Relaxed crystal structures

CuCoO2 (C2/m), relaxed in r2SCAN+U:
{"group": "C2/m", "cell": {"a": 5.576, "b": 2.847, "c": 5.809, "beta": 120.51}, "sites": [["Cu", "2a", 0, 0, 0], ["Co", "2d", 0, 0.5, 0.5], ["O", "4i", 0.3126, 0, 0.7339]]}

TlCrO2 (R-3m), relaxed in r2SCAN+U:
{"group": "R-3m", "cell": {"a": 3.069, "c": 19.26}, "sites": [["Cr", "3a", 0, 0, 0], ["Tl", "3b", 0, 0, 0.5], ["O", "6c", 0, 0, 0.2823]]}

NiCrO2 (R-3m), relaxed in r2SCAN+U:
{"group": "R-3m", "cell": {"a": 2.957, "c": 17.259}, "sites": [["Ni", "3a", 0, 0, 0], ["Cr", "3b", 0, 0, 0.5], ["O", "6c", 0, 0, 0.1082]]}
